Relaxed structures from a DFT study of interstitial H at the C core of the basal 30° Shockley partial in SiC (P63mc)

They can include metastable forms and reference structures, such as a clean host or a free molecule. Learned potentials proposed many of the starting structures, and made any amorphous part.

The defect in the dipole's cell (C448HSi448, charge +1, net moment 2 μB), relaxed in r2SCAN:
897
Lattice="19.1785 -20.1684 -0.681 18.2296 20.1684 0.7312 0 0 12.3107" pbc="T T T"
C 20.714 -0.312 0.018
Si 20.818 -2.202 0.137
C 15.422 -0.334 0.07
C 17.266 -17.959 0.19
Si 20.831 -17.333 0.195
C 20.883 -15.443 0.249
C 20.897 -5.354 0.243
Si 19.105 -4.731 0.23
C 19.055 -2.835 0.161
C 24.438 -2.798 0.19
Si 15.503 -2.223 0.185
Si 26.217 -2.158 0.214
C 15.55 -15.436 0.283
Si 19.111 -14.809 0.259
C 19.138 -12.915 0.29
C 24.499 -12.928 0.314
Si 15.584 -12.289 0.324
Si 20.923 -12.291 0.291
C 15.591 -10.407 0.324
C 20.93 -10.399 0.303
Si 17.369 -9.774 0.302
Si 22.712 -9.765 0.324
C 17.363 -7.882 0.284
C 22.705 -7.862 0.318
Si 15.584 -7.265 0.298
Si 20.917 -7.247 0.284
C 15.568 -5.381 0.269
Si 13.789 -4.765 0.307
Si 24.472 -4.701 0.28
C 13.758 -2.874 0.264
Si 10.258 -2.332 0.335
C 13.804 -12.906 0.364
C 10.255 -10.394 0.429
C 26.286 -10.405 0.384
Si 12.036 -9.778 0.375
Si 28.069 -9.772 0.45
C 12.033 -7.899 0.356
Si 10.25 -7.296 0.416
Si 26.283 -7.219 0.391
C 10.247 -5.431 0.418
C 26.279 -5.303 0.359
C 28.065 -7.858 0.475
Si 8.479 -4.79 0.499
Si 29.893 -4.707 0.538
C 8.489 -2.911 0.541
C 31.67 -5.352 0.593
C 29.933 -2.802 0.595
Si 8.668 0.238 0.607
C 3.213 -2.847 0.667
Si 4.99 -2.223 0.653
Si 31.751 -2.198 0.683
C 5.058 -0.329 0.753
C 31.868 -0.3 0.828
Si 3.315 0.312 0.779
Si 35.418 0.32 0.836
Si 30.145 0.357 0.891
C 3.419 2.202 0.876
Si 7.05 2.784 0.941
C 8.849 2.11 0.994
C 30.205 2.243 1.02
Si 33.741 2.846 0.958
C 7.089 4.683 0.997
Si 5.301 5.336 0.965
Si 7.11 7.857 1.04
Si 28.491 2.968 1.145
Si 10.698 5.297 1.12
Si 32.019 5.376 1.068
C 10.688 7.212 1.123
C 12.501 4.691 1.249
C 28.485 4.816 1.165
Si 26.706 5.422 1.244
C 26.706 7.294 1.234
Si 12.471 7.851 1.204
Si 28.485 7.905 1.174
C 12.463 9.752 1.214
Si 24.923 10.398 1.229
C 24.926 12.277 1.226
Si 12.471 12.919 1.246
C 24.993 2.257 1.324
Si 12.536 2.799 1.334
C 23.18 4.753 1.326
Si 16.074 5.348 1.326
Si 21.399 5.374 1.345
C 16.05 7.245 1.282
C 21.382 7.264 1.311
Si 17.825 7.875 1.304
Si 23.15 7.897 1.286
C 17.816 9.764 1.292
C 23.147 9.774 1.268
Si 14.247 10.387 1.26
Si 19.594 10.398 1.293
C 14.251 12.29 1.28
C 19.601 12.291 1.301
Si 17.825 12.913 1.308
Si 23.155 12.907 1.272
C 17.849 14.803 1.339
C 23.17 14.789 1.303
Si 16.079 15.435 1.337
Si 21.406 15.429 1.338
C 14.351 2.191 1.411
C 19.706 2.214 1.431
Si 17.915 2.836 1.427
Si 23.213 2.87 1.378
C 17.864 4.724 1.359
C 16.128 17.332 1.398
Si 17.919 17.962 1.417
C 23.352 -0.299 1.538
Si 19.804 0.32 1.54
Si 25.068 0.368 1.459
C 17.996 19.857 1.498
C 12.733 -0.357 1.625
C 18.057 -0.323 1.579
Si 14.485 0.297 1.569
C 19.928 -17.961 1.72
Si 18.166 -17.33 1.737
C 16.392 -2.846 1.733
C 21.733 -2.823 1.698
Si 18.148 -2.211 1.688
Si 23.501 -2.187 1.695
C 18.212 -15.441 1.792
Si 16.446 -14.805 1.822
Si 21.79 -14.816 1.797
C 21.816 -12.917 1.828
Si 18.251 -12.291 1.834
C 18.258 -10.403 1.84
Si 20.037 -9.77 1.838
C 14.697 -7.887 1.846
C 20.029 -7.873 1.825
Si 18.246 -7.254 1.816
C 18.224 -5.366 1.781
C 23.581 -5.336 1.82
Si 16.439 -4.74 1.792
Si 21.78 -4.721 1.777
C 27.199 -2.732 1.824
Si 12.842 -2.244 1.785
C 16.469 -12.914 1.854
Si 12.923 -12.275 1.914
Si 23.604 -12.297 1.851
C 12.926 -10.4 1.907
C 23.608 -10.398 1.869
Si 14.703 -9.774 1.866
Si 25.391 -9.764 1.914
C 25.386 -7.85 1.92
Si 12.917 -7.274 1.882
Si 23.595 -7.234 1.861
C 12.905 -5.394 1.863
Si 11.127 -4.784 1.927
Si 27.187 -4.67 1.906
C 11.1 -2.892 1.913
Si 9.362 -9.774 1.978
C 9.361 -7.898 1.966
Si 7.587 -7.278 2.024
Si 28.964 -7.231 2.032
C 7.594 -5.404 2.047
C 28.973 -5.32 2.047
Si 5.834 -4.753 2.107
Si 7.651 -2.259 2.115
Si 29.036 -2.178 2.13
Si 32.579 -4.726 2.156
C 5.867 -2.861 2.164
C 32.626 -2.826 2.221
Si 2.347 -2.21 2.219
C 7.782 -0.368 2.191
Si 34.429 -2.204 2.262
C 2.418 -0.315 2.3
Si 0.665 0.317 2.318
Si 6.007 0.289 2.279
C 29.225 -0.289 2.409
C 34.512 -0.308 2.361
Si 32.759 0.33 2.393
C 6.122 2.175 2.448
Si 4.341 2.82 2.431
Si 27.608 0.548 2.492
C 32.842 2.218 2.491
C 4.391 4.713 2.488
Si 9.791 2.729 2.612
Si 31.098 2.866 2.563
C 9.792 4.647 2.624
C 31.123 4.75 2.612
Si 8 5.307 2.559
C 8.006 7.22 2.585
C 27.605 2.358 2.701
Si 29.37 5.419 2.694
C 29.374 7.292 2.703
Si 9.79 7.847 2.652
C 9.785 9.754 2.679
Si 11.568 10.389 2.744
Si 25.833 2.927 2.835
C 25.824 4.791 2.803
Si 13.392 5.329 2.798
Si 24.047 5.4 2.849
C 13.373 7.23 2.759
C 24.041 7.281 2.823
Si 15.152 7.864 2.81
Si 20.49 7.885 2.847
Si 25.814 7.905 2.779
C 15.142 9.758 2.806
C 20.484 9.769 2.831
C 25.813 9.776 2.76
Si 16.923 10.393 2.829
Si 22.259 10.402 2.811
C 11.567 12.299 2.77
C 16.929 12.29 2.842
C 22.265 12.29 2.814
Si 15.15 12.913 2.829
Si 20.493 12.914 2.841
C 11.629 2.161 2.867
C 22.354 2.229 2.935
Si 15.234 2.822 2.947
C 15.188 4.712 2.866
C 20.525 4.735 2.895
Si 18.741 5.36 2.89
C 18.719 7.254 2.85
C 15.174 14.806 2.86
C 20.514 14.8 2.872
Si 18.747 15.434 2.888
C 18.792 17.328 2.946
C 26.046 -0.256 3.02
C 17.034 2.204 2.976
Si 20.571 2.848 2.956
C 15.383 -0.333 3.136
C 20.701 -0.314 3.096
Si 11.827 0.284 3.127
Si 17.138 0.309 3.094
Si 22.442 0.335 3.055
C 19.05 -2.836 3.239
Si 20.813 -2.202 3.216
C 17.266 -17.958 3.266
Si 20.835 -17.335 3.271
C 20.885 -15.444 3.326
Si 19.112 -14.81 3.336
C 15.558 -5.375 3.346
C 20.895 -5.355 3.322
Si 19.102 -4.731 3.308
C 13.729 -2.86 3.334
C 24.446 -2.791 3.268
Si 15.482 -2.222 3.259
Si 26.23 -2.141 3.295
C 15.55 -15.436 3.36
C 13.804 -12.905 3.441
C 19.139 -12.915 3.367
C 24.498 -12.926 3.392
Si 15.584 -12.287 3.401
Si 20.924 -12.292 3.368
C 15.59 -10.404 3.401
C 20.93 -10.4 3.38
Si 17.367 -9.772 3.379
Si 22.712 -9.766 3.401
C 12.031 -7.891 3.433
C 17.359 -7.88 3.361
C 22.704 -7.864 3.395
Si 15.579 -7.26 3.375
Si 20.916 -7.247 3.362
C 26.28 -5.304 3.436
Si 13.776 -4.753 3.383
Si 24.475 -4.698 3.358
C 10.255 -10.391 3.506
C 26.286 -10.405 3.462
Si 12.035 -9.773 3.452
Si 28.069 -9.772 3.527
Si 10.253 -7.279 3.489
Si 26.283 -7.219 3.469
C 10.25 -5.404 3.493
Si 10.232 -2.33 3.498
C 10.235 -0.504 3.478
C 28.065 -7.857 3.552
Si 8.473 -4.789 3.583
Si 29.89 -4.704 3.62
C 8.475 -2.917 3.636
C 31.668 -5.35 3.671
C 3.221 -2.844 3.741
C 29.927 -2.797 3.681
Si 5.004 -2.223 3.725
Si 31.743 -2.192 3.765
C 5.091 -0.328 3.805
Si 3.333 0.31 3.842
Si 8.632 0.271 3.813
C 31.84 -0.294 3.915
Si 35.419 0.32 3.911
C 3.426 2.2 3.95
Si 30.095 0.364 3.998
Si 7.041 2.799 4.024
Si 33.74 2.847 4.035
Si 5.299 5.34 4.043
C 8.828 2.138 4.086
C 30.198 2.243 4.101
C 7.083 4.692 4.076
Si 32.019 5.376 4.145
Si 7.109 7.858 4.118
Si 28.474 2.935 4.236
C 28.48 4.8 4.243
Si 10.695 5.296 4.198
C 10.687 7.211 4.2
C 12.497 4.689 4.329
Si 26.707 5.419 4.323
C 26.707 7.294 4.311
Si 12.47 7.85 4.282
Si 28.484 7.908 4.251
C 12.462 9.752 4.292
C 23.148 9.776 4.345
Si 14.246 10.387 4.338
Si 24.924 10.401 4.307
C 24.927 12.281 4.302
Si 12.47 12.92 4.324
Si 23.157 12.909 4.348
C 24.992 2.26 4.398
Si 12.527 2.796 4.419
C 17.862 4.723 4.436
C 23.179 4.753 4.403
Si 16.072 5.347 4.404
Si 21.4 5.374 4.422
C 16.05 7.244 4.36
C 21.382 7.264 4.388
Si 17.825 7.875 4.382
Si 23.15 7.898 4.364
C 17.815 9.764 4.37
Si 19.594 10.398 4.371
C 14.25 12.29 4.358
C 19.601 12.291 4.379
Si 17.825 12.913 4.386
C 17.85 14.803 4.417
C 23.173 14.792 4.378
Si 16.079 15.435 4.414
Si 21.409 15.431 4.414
Si 25.094 0.372 4.524
C 14.344 2.19 4.492
C 19.702 2.213 4.509
Si 17.911 2.834 4.505
Si 23.215 2.869 4.453
C 16.128 17.332 4.474
Si 17.92 17.962 4.494
C 23.358 -0.292 4.597
Si 19.794 0.318 4.616
C 17.997 19.857 4.573
C 12.731 -0.356 4.73
C 18.041 -0.323 4.653
Si 14.477 0.297 4.659
C 19.93 -17.962 4.796
Si 18.166 -17.331 4.814
C 16.38 -2.844 4.807
C 21.733 -2.823 4.772
Si 18.14 -2.212 4.763
Si 23.5 -2.18 4.768
C 18.213 -15.441 4.869
Si 16.446 -14.806 4.899
Si 21.788 -14.814 4.875
C 16.468 -12.914 4.931
C 21.815 -12.916 4.906
Si 18.25 -12.29 4.911
Si 23.603 -12.295 4.929
C 18.257 -10.403 4.917
C 23.607 -10.397 4.947
Si 14.703 -9.773 4.944
Si 20.036 -9.769 4.916
C 14.696 -7.886 4.924
C 20.027 -7.873 4.902
Si 18.243 -7.254 4.894
Si 23.595 -7.235 4.938
C 12.906 -5.395 4.943
C 18.22 -5.365 4.858
C 23.581 -5.337 4.895
Si 16.433 -4.739 4.869
Si 21.781 -4.72 4.853
C 27.193 -2.736 4.902
Si 12.837 -2.244 4.876
Si 12.923 -12.273 4.99
C 12.926 -10.397 4.983
Si 25.391 -9.763 4.991
C 9.364 -7.889 5.041
C 25.386 -7.85 4.998
Si 12.918 -7.273 4.96
Si 11.129 -4.791 5.024
Si 27.186 -4.667 4.984
C 11.105 -2.915 5.036
Si 9.364 -9.769 5.054
Si 7.587 -7.277 5.103
Si 28.964 -7.23 5.109
C 7.592 -5.405 5.128
C 28.971 -5.322 5.126
Si 5.832 -4.753 5.187
Si 32.581 -4.726 5.232
C 5.858 -2.864 5.247
Si 7.63 -2.254 5.206
Si 29.017 -2.154 5.217
C 32.63 -2.828 5.295
Si 2.353 -2.21 5.294
Si 34.43 -2.204 5.337
C 7.699 -0.358 5.306
C 2.433 -0.315 5.371
C 34.517 -0.308 5.432
Si 0.672 0.316 5.392
Si 5.969 0.296 5.368
C 29.151 -0.262 5.499
Si 32.767 0.331 5.462
C 6.107 2.184 5.527
Si 4.335 2.826 5.51
C 32.843 2.219 5.567
Si 31.097 2.867 5.637
C 4.387 4.717 5.566
Si 7.997 5.311 5.639
Si 9.782 2.739 5.699
C 9.79 4.652 5.706
C 31.123 4.751 5.688
C 8.005 7.223 5.663
Si 9.79 7.846 5.731
C 27.586 2.371 5.778
Si 29.37 5.422 5.764
C 13.372 7.227 5.838
C 29.374 7.295 5.777
C 9.785 9.754 5.756
C 25.815 9.779 5.837
Si 11.567 10.389 5.822
C 11.567 12.299 5.848
Si 25.832 2.932 5.906
C 15.187 4.71 5.945
C 25.819 4.797 5.881
Si 13.389 5.324 5.878
Si 24.047 5.403 5.926
C 18.72 7.254 5.927
C 24.04 7.284 5.9
Si 15.151 7.863 5.887
Si 20.491 7.885 5.924
Si 25.815 7.907 5.856
C 15.141 9.757 5.883
C 20.484 9.77 5.908
Si 16.923 10.392 5.906
Si 22.26 10.403 5.889
C 16.929 12.289 5.92
C 22.266 12.291 5.891
Si 15.151 12.912 5.907
Si 20.494 12.915 5.918
C 15.175 14.806 5.937
C 20.516 14.802 5.949
C 11.617 2.152 5.951
C 22.359 2.228 6.013
Si 15.231 2.82 6.028
Si 20.575 2.847 6.032
C 20.527 4.734 5.972
Si 18.743 5.36 5.967
Si 18.748 15.435 5.965
C 18.795 17.33 6.022
C 25.947 -0.287 6.061
Si 22.452 0.335 6.123
Si 27.585 0.554 6.138
C 17.032 2.204 6.055
C 15.38 -0.334 6.223
C 20.707 -0.314 6.168
Si 11.825 0.274 6.248
Si 17.136 0.309 6.175
C 17.266 -17.959 6.343
Si 20.833 -17.334 6.349
C 19.051 -2.836 6.312
C 24.431 -2.803 6.344
Si 15.481 -2.222 6.34
Si 20.814 -2.203 6.29
C 15.549 -15.436 6.437
C 20.884 -15.443 6.403
Si 19.111 -14.81 6.413
C 19.138 -12.915 6.445
Si 20.923 -12.291 6.446
C 17.359 -7.88 6.439
Si 20.916 -7.247 6.439
C 15.558 -5.376 6.425
C 20.895 -5.355 6.398
Si 19.103 -4.731 6.384
Si 24.47 -4.702 6.435
C 13.729 -2.861 6.419
Si 26.204 -2.145 6.359
C 13.803 -12.905 6.518
C 24.496 -12.924 6.47
Si 15.583 -12.288 6.478
C 15.59 -10.404 6.478
C 20.93 -10.399 6.457
C 26.285 -10.404 6.54
Si 12.035 -9.773 6.53
Si 17.367 -9.773 6.456
Si 22.711 -9.765 6.479
C 12.031 -7.892 6.511
C 22.704 -7.862 6.473
Si 15.579 -7.261 6.453
Si 26.283 -7.217 6.547
C 26.278 -5.302 6.515
Si 13.776 -4.754 6.465
C 10.256 -10.392 6.583
Si 28.068 -9.772 6.605
C 28.065 -7.857 6.63
Si 10.252 -7.28 6.572
C 10.248 -5.405 6.583
Si 10.228 -2.333 6.609
C 31.67 -5.351 6.748
Si 8.472 -4.789 6.663
Si 29.893 -4.703 6.694
C 8.47 -2.915 6.718
C 3.219 -2.845 6.821
C 29.935 -2.802 6.751
Si 5 -2.222 6.809
Si 31.751 -2.195 6.838
C 10.229 -0.489 6.763
C 5.082 -0.327 6.9
Si 3.328 0.311 6.928
Si 8.58 0.274 6.864
C 31.875 -0.298 6.983
Si 35.417 0.32 6.987
C 3.422 2.201 7.029
Si 30.143 0.346 7.054
Si 7.031 2.804 7.103
Si 33.739 2.846 7.111
Si 5.295 5.343 7.122
C 8.811 2.139 7.161
C 30.199 2.242 7.175
C 7.078 4.696 7.155
Si 32.017 5.376 7.222
Si 7.108 7.859 7.196
Si 28.48 2.974 7.296
C 28.487 4.826 7.318
Si 10.694 5.294 7.279
C 10.688 7.21 7.279
Si 28.485 7.906 7.328
C 12.495 4.679 7.41
Si 26.707 5.423 7.398
C 16.051 7.244 7.437
C 26.706 7.297 7.389
Si 12.47 7.85 7.36
Si 23.151 7.898 7.441
C 12.462 9.752 7.37
C 17.816 9.764 7.447
C 23.147 9.775 7.423
Si 14.246 10.387 7.416
Si 19.594 10.398 7.448
Si 24.924 10.4 7.385
C 14.251 12.29 7.436
C 24.927 12.279 7.38
Si 12.471 12.92 7.401
Si 23.156 12.909 7.426
C 24.998 2.251 7.477
Si 12.521 2.78 7.505
Si 23.22 2.866 7.531
C 17.865 4.724 7.512
C 23.181 4.752 7.48
Si 16.075 5.348 7.48
Si 21.401 5.373 7.499
C 21.382 7.263 7.466
Si 17.826 7.875 7.459
C 19.601 12.291 7.456
Si 17.825 12.913 7.463
C 17.85 14.804 7.494
C 23.173 14.792 7.457
Si 16.079 15.436 7.491
Si 21.409 15.431 7.493
Si 25.07 0.354 7.605
C 14.344 2.186 7.575
C 19.707 2.214 7.585
Si 17.916 2.835 7.581
C 16.128 17.333 7.55
Si 17.92 17.962 7.57
C 17.997 19.858 7.647
C 18.058 -0.324 7.724
C 23.346 -0.3 7.69
Si 19.806 0.319 7.69
Si 18.148 -2.212 7.837
Si 23.498 -2.186 7.848
H 10.407 -0.432 7.844
Si 14.483 0.291 7.76
C 19.927 -17.961 7.874
Si 18.165 -17.33 7.891
C 18.212 -15.441 7.946
C 18.225 -5.366 7.934
Si 16.439 -4.742 7.945
Si 21.78 -4.721 7.931
C 16.392 -2.848 7.88
C 21.73 -2.825 7.851
C 12.738 -0.357 7.856
Si 16.445 -14.806 7.976
Si 21.787 -14.814 7.953
C 16.468 -12.914 8.008
C 21.814 -12.915 7.984
Si 18.25 -12.291 7.988
Si 23.602 -12.294 8.007
C 18.258 -10.403 7.994
C 23.607 -10.396 8.025
Si 14.703 -9.775 8.021
Si 20.037 -9.769 7.993
C 14.697 -7.888 8.002
C 20.029 -7.873 7.98
Si 12.918 -7.276 8.039
Si 18.246 -7.255 7.971
Si 23.595 -7.234 8.017
C 12.906 -5.398 8.024
C 23.581 -5.336 7.976
C 27.205 -2.722 7.974
Si 12.843 -2.244 7.97
Si 12.923 -12.275 8.068
C 12.926 -10.4 8.06
Si 9.362 -9.775 8.13
Si 25.391 -9.763 8.069
C 9.36 -7.9 8.117
C 25.386 -7.85 8.075
Si 11.129 -4.789 8.119
Si 27.189 -4.661 8.059
C 11.101 -2.904 8.148
Si 7.586 -7.28 8.181
Si 28.964 -7.229 8.187
C 7.591 -5.407 8.208
C 28.973 -5.32 8.202
Si 5.832 -4.753 8.266
Si 32.58 -4.726 8.311
C 5.86 -2.861 8.33
Si 7.638 -2.254 8.295
Si 29.049 -2.166 8.291
C 32.629 -2.827 8.376
Si 2.346 -2.21 8.371
Si 34.43 -2.204 8.417
C 7.733 -0.358 8.41
C 2.418 -0.314 8.447
C 34.518 -0.308 8.515
Si 0.664 0.318 8.468
Si 5.98 0.293 8.463
Si 32.765 0.329 8.547
Si 27.637 0.549 8.51
C 29.273 -0.295 8.597
C 6.105 2.183 8.608
C 32.844 2.218 8.645
Si 4.332 2.825 8.589
C 4.386 4.717 8.644
Si 31.097 2.864 8.713
Si 7.996 5.31 8.717
C 8.005 7.222 8.741
Si 9.771 2.728 8.781
C 9.788 4.646 8.784
C 31.123 4.749 8.767
Si 29.37 5.42 8.848
Si 9.79 7.847 8.808
C 9.785 9.754 8.834
C 27.62 2.367 8.862
C 13.374 7.229 8.913
C 29.374 7.293 8.859
Si 25.815 7.904 8.934
C 25.813 9.776 8.916
Si 11.567 10.39 8.899
C 11.567 12.299 8.925
C 11.604 2.129 9.044
Si 25.851 2.922 8.983
C 15.191 4.712 9.02
C 20.527 4.734 9.05
C 25.826 4.79 8.956
Si 13.394 5.326 8.951
Si 18.743 5.36 9.044
Si 24.051 5.398 9.002
C 18.72 7.254 9.005
C 24.041 7.281 8.978
Si 15.152 7.864 8.964
Si 20.491 7.884 9.002
C 15.142 9.758 8.96
C 20.484 9.769 8.986
Si 16.923 10.393 8.984
Si 22.259 10.402 8.966
C 16.929 12.29 8.997
C 22.265 12.29 8.968
Si 15.151 12.913 8.984
Si 20.493 12.914 8.995
C 15.175 14.806 9.015
C 20.514 14.801 9.026
Si 18.747 15.434 9.042
C 17.042 2.205 9.13
C 22.36 2.228 9.091
Si 15.241 2.823 9.101
Si 20.576 2.847 9.11
C 18.791 17.329 9.099
C 26.061 -0.248 9.165
Si 17.164 0.309 9.246
Si 22.451 0.335 9.209
C 15.431 -0.338 9.289
C 20.708 -0.313 9.252
C 17.266 -17.959 9.421
Si 20.829 -17.332 9.427
C 19.053 -2.836 9.391
C 24.448 -2.789 9.42
Si 15.503 -2.226 9.413
Si 20.815 -2.202 9.369
Si 26.234 -2.127 9.44
Si 11.82 0.248 9.443
C 15.55 -15.436 9.515
C 20.882 -15.442 9.482
Si 19.11 -14.809 9.491
C 19.137 -12.914 9.523
C 24.496 -12.924 9.547
Si 20.923 -12.291 9.524
C 20.93 -10.399 9.535
Si 17.369 -9.775 9.534
C 17.363 -7.883 9.516
Si 15.585 -7.266 9.531
Si 20.916 -7.247 9.518
C 15.569 -5.382 9.501
C 20.896 -5.355 9.477
Si 13.79 -4.767 9.539
Si 19.104 -4.731 9.462
Si 24.477 -4.695 9.511
C 13.759 -2.878 9.489
C 13.804 -12.906 9.596
Si 15.584 -12.29 9.555
C 15.592 -10.408 9.554
C 26.286 -10.405 9.617
Si 12.036 -9.779 9.607
Si 22.711 -9.765 9.557
C 12.032 -7.9 9.589
C 22.704 -7.863 9.551
Si 10.249 -7.298 9.645
Si 26.283 -7.217 9.623
C 26.281 -5.301 9.59
C 10.254 -10.394 9.661
Si 28.069 -9.772 9.682
C 28.065 -7.857 9.707
C 10.245 -5.434 9.656
Si 8.475 -4.796 9.744
C 31.67 -5.353 9.826
Si 29.893 -4.708 9.775
C 8.472 -2.921 9.808
C 29.935 -2.807 9.839
Si 10.236 -2.34 9.762
C 3.211 -2.847 9.897
Si 4.987 -2.222 9.884
Si 31.75 -2.193 9.922
C 5.052 -0.327 9.969
Si 3.311 0.313 10
Si 8.581 0.258 10.016
C 31.864 -0.297 10.078
Si 35.421 0.32 10.066
Si 30.121 0.355 10.134
C 3.417 2.203 10.107
C 8.807 2.135 10.248
Si 7.028 2.802 10.183
Si 33.741 2.846 10.189
C 7.078 4.695 10.233
Si 5.295 5.343 10.199
C 10.221 -0.516 10.304
C 30.209 2.239 10.259
Si 32.019 5.376 10.299
Si 7.109 7.858 10.274
Si 28.487 2.934 10.374
C 28.484 4.8 10.402
Si 10.698 5.295 10.352
C 10.689 7.211 10.355
Si 12.471 7.851 10.436
Si 28.485 7.906 10.406
C 12.463 9.752 10.447
C 12.503 4.686 10.48
Si 26.709 5.416 10.475
C 16.051 7.245 10.515
C 21.382 7.263 10.543
C 26.707 7.292 10.467
Si 17.826 7.875 10.537
Si 23.15 7.897 10.518
C 17.816 9.764 10.525
C 23.147 9.774 10.5
Si 14.247 10.387 10.493
Si 19.594 10.398 10.526
Si 24.923 10.398 10.462
C 14.251 12.289 10.513
C 19.601 12.291 10.534
C 24.926 12.278 10.458
Si 12.471 12.919 10.479
Si 17.825 12.913 10.541
Si 23.155 12.907 10.503
C 23.169 14.789 10.534
C 14.361 2.188 10.644
C 25.002 2.263 10.553
Si 12.538 2.794 10.571
Si 23.22 2.869 10.607
C 17.865 4.724 10.591
C 23.181 4.752 10.557
Si 16.076 5.348 10.558
Si 21.401 5.373 10.577
C 17.85 14.803 10.572
Si 16.079 15.435 10.569
Si 21.405 15.429 10.57
C 16.128 17.332 10.629
Si 17.92 17.962 10.648
Si 25.117 0.38 10.664
C 19.708 2.214 10.664
Si 17.918 2.836 10.659
C 17.998 19.857 10.727
C 18.06 -0.322 10.81
C 23.379 -0.291 10.761
Si 14.551 0.294 10.809
Si 19.806 0.319 10.773
C 21.737 -2.82 10.928
Si 18.151 -2.211 10.919
Si 23.507 -2.181 10.922
C 12.862 -0.376 10.892
C 19.927 -17.961 10.953
Si 18.165 -17.33 10.97
C 18.212 -15.441 11.025
Si 21.786 -14.812 11.031
Si 18.247 -7.256 11.049
C 18.226 -5.367 11.013
Si 16.442 -4.742 11.024
Si 21.783 -4.719 11.008
C 16.396 -2.848 10.963
Si 12.882 -2.272 11.03
Si 16.445 -14.806 11.055
C 16.468 -12.914 11.087
C 21.814 -12.915 11.061
Si 12.923 -12.276 11.146
Si 18.25 -12.291 11.067
Si 23.603 -12.296 11.085
C 12.927 -10.402 11.139
C 18.258 -10.404 11.072
C 23.608 -10.397 11.103
Si 14.707 -9.781 11.099
Si 20.037 -9.77 11.071
Si 25.391 -9.763 11.147
C 14.706 -7.899 11.079
C 20.03 -7.874 11.058
Si 12.93 -7.294 11.115
Si 23.596 -7.234 11.093
C 12.931 -5.428 11.098
C 23.583 -5.335 11.051
Si 27.187 -4.668 11.137
C 27.196 -2.733 11.057
Si 9.362 -9.777 11.21
C 9.36 -7.902 11.198
C 25.386 -7.849 11.152
Si 11.156 -4.85 11.175
C 11.175 -3.021 11.179
Si 7.585 -7.281 11.259
Si 28.964 -7.232 11.264
C 7.587 -5.409 11.285
C 28.971 -5.324 11.281
Si 5.826 -4.758 11.342
Si 32.582 -4.728 11.388
C 5.84 -2.871 11.403
Si 7.601 -2.254 11.363
Si 29.023 -2.168 11.364
C 32.633 -2.83 11.453
Si 2.346 -2.21 11.451
Si 34.433 -2.204 11.495
C 7.611 -0.362 11.469
C 2.421 -0.315 11.531
Si 5.922 0.3 11.534
C 29.168 -0.27 11.642
C 34.523 -0.309 11.593
Si 0.665 0.317 11.55
Si 32.775 0.33 11.618
C 6.096 2.186 11.686
C 32.848 2.219 11.724
Si 4.328 2.83 11.668
C 4.384 4.72 11.722
Si 9.799 2.735 11.843
Si 31.104 2.868 11.789
C 31.125 4.751 11.845
Si 8.001 5.308 11.793
C 8.006 7.22 11.818
C 27.594 2.359 11.939
C 9.796 4.65 11.858
Si 29.372 5.42 11.919
C 29.374 7.292 11.935
Si 9.791 7.847 11.885
C 9.785 9.754 11.911
C 25.822 4.793 12.037
Si 13.394 5.328 12.029
C 13.373 7.23 11.991
Si 15.152 7.864 12.042
Si 25.814 7.903 12.011
C 15.142 9.758 12.038
C 25.813 9.774 11.993
Si 11.568 10.389 11.977
Si 22.259 10.402 12.044
C 11.567 12.298 12.003
C 22.265 12.289 12.046
C 10.251 -0.524 12.062
C 11.643 2.152 12.1
Si 25.829 2.932 12.065
C 15.191 4.713 12.099
C 20.527 4.735 12.128
Si 18.743 5.36 12.123
Si 24.047 5.401 12.081
C 18.72 7.254 12.083
C 24.04 7.281 12.056
Si 20.491 7.884 12.08
C 20.484 9.769 12.064
Si 16.923 10.392 12.061
C 16.93 12.289 12.075
Si 15.151 12.912 12.062
Si 20.493 12.914 12.073
C 15.176 14.805 12.093
C 20.514 14.8 12.105
Si 18.747 15.434 12.121
Si 27.614 0.549 12.155
C 17.041 2.205 12.209
C 22.361 2.229 12.168
Si 15.241 2.824 12.178
Si 20.575 2.847 12.188
C 18.791 17.329 12.178
C 25.99 -0.279 12.254
Si 11.883 0.261 12.331
Si 17.16 0.31 12.335
Si 22.459 0.337 12.281
